Relaxed structures from a DFT study of these cases:
- S in place of one Al atom in the top plane of the Al-terminated Al3Ti(110) surface
- S in place of one Al atom 1.1 Å below the Al-terminated Al3Ti(110) surface
- S in place of one Al atom 4.0 Å below the Al-terminated Al3Ti(110) surface
- S in place of one Al atom 5.4 Å below the Al-terminated Al3Ti(110) surface

They can include metastable forms, forms that only their symmetry keeps from distorting, and reference structures, such as a clean host or a free molecule. Many lattices were held, and may come from another functional. Learned potentials proposed many of the starting structures, and made any amorphous part.

A slab (41 Al, 1 S and 12 Ti atoms), relaxed in rev-vdW-DF2 with the first 18 atoms held:
54
Lattice="9.1961 0 0 -4.0263 7.6053 0 0 0 24.3" pbc="T T F"
Al 4.598 0 5.5
Al 6.992 1.268 5.5
Al 0.191 2.535 5.5
Al 2.585 3.803 5.5
Al 4.979 5.07 5.5
Al -1.823 6.338 5.5
Ti 0 0 6.854
Al 2.394 1.268 6.854
Ti 4.789 2.535 6.854
Al -2.013 3.803 6.854
Ti 0.381 5.07 6.854
Al 2.776 6.338 6.854
Al 4.598 0 8.209
Al 6.992 1.268 8.209
Al 0.191 2.535 8.209
Al 2.585 3.803 8.209
Al 4.979 5.07 8.209
Al -1.823 6.338 8.209
Ti 2.394 1.268 9.625
Al 4.785 2.54 9.57
Ti -2.015 3.805 9.636
Al 0.381 5.07 9.569
Ti 2.777 6.336 9.636
Al -4.023 7.6 9.57
Al 4.597 0.004 10.926
Al 6.992 1.267 10.902
Al 0.191 2.531 10.925
Al 2.586 3.797 10.94
Al 4.979 5.07 10.941
Al -1.825 6.343 10.94
Ti 9.181 0.004 12.291
Al 2.394 1.268 12.319
Ti 4.802 2.531 12.292
Al -2.01 3.805 12.331
Ti 0.38 5.07 12.273
Al 2.77 6.334 12.331
Al 4.583 0.003 13.592
Al 6.991 1.267 13.595
Al 0.203 2.532 13.589
Al 4.978 5.07 13.634
Al 2.573 3.814 13.654
Al -1.814 6.327 13.654
Ti 2.391 1.268 15.061
Al 4.707 2.594 15.133
Ti 7.18 3.725 15.051
Ti 2.772 6.416 15.052
Al -3.951 7.547 15.132
Al 0.378 5.069 15.177
S 6.995 1.27 16.033
Al 4.507 0.019 16.223
Al 0.271 2.512 16.221
Al 2.601 3.879 16.319
Al 4.975 5.072 16.306
Al -1.847 6.261 16.319

A slab (41 Al, 1 S and 12 Ti atoms), relaxed in rev-vdW-DF2 with the first 18 atoms held:
54
Lattice="9.1961 0 0 -4.0263 7.6053 0 0 0 24.3" pbc="T T F"
Al 4.598 0 5.5
Al 6.992 1.268 5.5
Al 0.191 2.535 5.5
Al 2.585 3.803 5.5
Al 4.979 5.07 5.5
Al -1.823 6.338 5.5
Ti 0 0 6.854
Al 2.394 1.268 6.854
Ti 4.789 2.535 6.854
Al -2.013 3.803 6.854
Ti 0.381 5.07 6.854
Al 2.776 6.338 6.854
Al 4.598 0 8.209
Al 6.992 1.268 8.209
Al 0.191 2.535 8.209
Al 2.585 3.803 8.209
Al 4.979 5.07 8.209
Al -1.823 6.338 8.209
Ti 2.394 1.267 9.611
Al 4.791 2.535 9.557
Ti -2.014 3.802 9.636
Al 0.381 5.07 9.613
Ti 2.775 6.338 9.636
Al 5.167 7.603 9.556
Al 6.992 1.267 10.932
Al 0.193 2.539 10.93
Al 2.58 3.802 10.929
Al 4.979 5.069 10.932
Al -1.818 6.337 10.93
Al 0.569 7.6 10.929
Ti 4.796 2.539 12.246
Ti 5.16 7.601 12.245
Al 2.394 1.266 12.275
Al -1.996 3.813 12.334
Al 2.757 6.328 12.334
Ti 0.381 5.071 12.48
Al 4.566 0.091 13.608
Al 6.99 1.268 13.632
Al 0.219 2.446 13.609
Al 2.641 3.726 13.608
Al 4.978 5.07 13.633
Al -1.882 6.413 13.609
Ti 2.392 1.268 15.004
Ti -1.842 3.895 15.04
Ti 2.6 6.246 15.04
Al 4.864 2.578 15.088
Al 5.088 7.565 15.085
S 0.38 5.071 15.309
Al 4.528 0.107 16.283
Al 6.989 1.267 16.293
Al 0.253 2.426 16.282
Al 2.632 3.688 16.282
Al 4.973 5.073 16.293
Al -1.88 6.453 16.282

A slab (41 Al, 1 S and 12 Ti atoms), relaxed in rev-vdW-DF2 with the first 18 atoms held:
54
Lattice="9.1961 0 0 -4.0263 7.6053 0 0 0 24.3" pbc="T T F"
Al 4.598 0 5.5
Al 6.992 1.268 5.5
Al 0.191 2.535 5.5
Al 2.585 3.803 5.5
Al 4.979 5.07 5.5
Al -1.823 6.338 5.5
Ti 0 0 6.854
Al 2.394 1.268 6.854
Ti 4.789 2.535 6.854
Al -2.013 3.803 6.854
Ti 0.381 5.07 6.854
Al 2.776 6.338 6.854
Al 4.598 0 8.209
Al 6.992 1.268 8.209
Al 0.191 2.535 8.209
Al 2.585 3.803 8.209
Al 4.979 5.07 8.209
Al -1.823 6.338 8.209
Al 4.789 2.535 9.529
Ti 2.375 1.257 9.612
Ti -1.994 3.813 9.612
Al 0.4 5.079 9.565
Al 5.152 7.595 9.565
Ti 2.775 6.338 9.869
Al 4.532 0.091 10.91
Al 6.954 1.373 10.91
Al 0.19 2.534 10.925
Al 2.623 3.697 10.91
Al 5.045 4.98 10.91
Al -1.822 6.338 10.925
Ti 4.788 2.535 12.242
Al 2.312 1.225 12.309
Al -1.932 3.846 12.308
Ti 0.586 5.179 12.259
S 2.775 6.338 12.306
Ti 4.964 7.497 12.259
Al 4.532 0.109 13.623
Al 6.939 1.383 13.623
Al 0.19 2.536 13.635
Al 2.637 3.689 13.623
Al 5.044 4.962 13.623
Al -1.824 6.338 13.635
Ti 2.775 6.339 14.722
Ti 2.383 1.263 15.041
Ti -2.003 3.809 15.041
Al 0.397 5.081 15.129
Al 5.152 7.598 15.129
Al 4.788 2.536 15.236
Al 6.989 1.241 16.247
Al 2.586 3.833 16.247
Al 4.954 5.085 16.247
Al 0.596 7.593 16.248
Al 0.19 2.537 16.272
Al -1.823 6.339 16.273
